Relaxed surfaces of Zr7Se6C3 (C2/m)

Miller indices refer to the conventional cell with roughly a = 6.1 Å, b = 10.6 Å, c = 9.7 Å, beta = 102.2°. A slab's termination, or an adsorbate's site, needn't be the most stable one. Unless it was free, the lattice is the bulk crystal's, which may come from another functional.

A (001) slab (3 C, 6 Se and 7 Zr atoms), relaxed in RPBE with the first 7 atoms held:
16
Lattice="6.1523 0 0 3.0762 5.3295 0 0 0 22.8769" pbc="T T F"
Zr 2.04 0 6.714
Se 5.972 0 7.839
Se 3.15 1.923 7.838
Se 6.227 3.407 7.838
Zr 2.041 0 9.78
Zr 5.122 1.775 9.793
Zr 8.199 3.555 9.793
C 4.11 0 10.954
C 7.163 1.79 10.954
C 4.087 3.539 10.954
Zr 6.134 0 12.327
Zr 3.074 1.786 12.324
Zr 6.151 3.544 12.324
Se 2.045 0 14.033
Se 5.12 1.777 14.065
Se 8.196 3.552 14.065

A (001) slab with CO added as an adsorbate (4 C, 1 O, 6 Se and 7 Zr atoms), relaxed in RPBE with the first 12 atoms held:
18
Lattice="6.1523 0 0 3.0762 5.3295 0 0 0 22.8769" pbc="T T F"
Se 2.045 0 6.306
Se 5.121 1.777 6.274
Se 8.197 3.553 6.274
Zr 6.135 0 8.019
Zr 3.075 1.785 8.021
Zr 6.151 3.544 8.021
C 4.095 0 9.347
C 7.171 1.778 9.347
C 4.095 3.551 9.347
Zr 2.041 0 10.597
Zr 5.122 1.775 10.583
Zr 8.199 3.555 10.583
Se 3.104 1.835 12.508
Se 6.181 3.491 12.499
Se 9.151 5.329 12.499
Zr 5.117 5.322 13.932
C 5.028 5.211 16.163
O 4.979 5.147 17.329

A (001) slab with CO added as an adsorbate (4 C, 1 O, 6 Se and 7 Zr atoms), relaxed in RPBE with the first 12 atoms held:
18
Lattice="6.1523 0 0 3.0762 5.3295 0 0 0 22.8769" pbc="T T F"
Se 2.045 0 6.306
Se 5.121 1.777 6.274
Se 8.197 3.553 6.274
Zr 6.135 0 8.019
Zr 3.075 1.785 8.021
Zr 6.151 3.544 8.021
C 4.095 0 9.347
C 7.171 1.778 9.347
C 4.095 3.551 9.347
Zr 2.041 0 10.597
Zr 5.122 1.775 10.583
Zr 8.199 3.555 10.583
Se 6.072 0 12.467
Se 3.107 1.856 12.501
Se 6.185 3.471 12.501
Zr 5.161 5.326 13.905
O 3.948 5.281 15.876
C 5.11 5.275 16.232
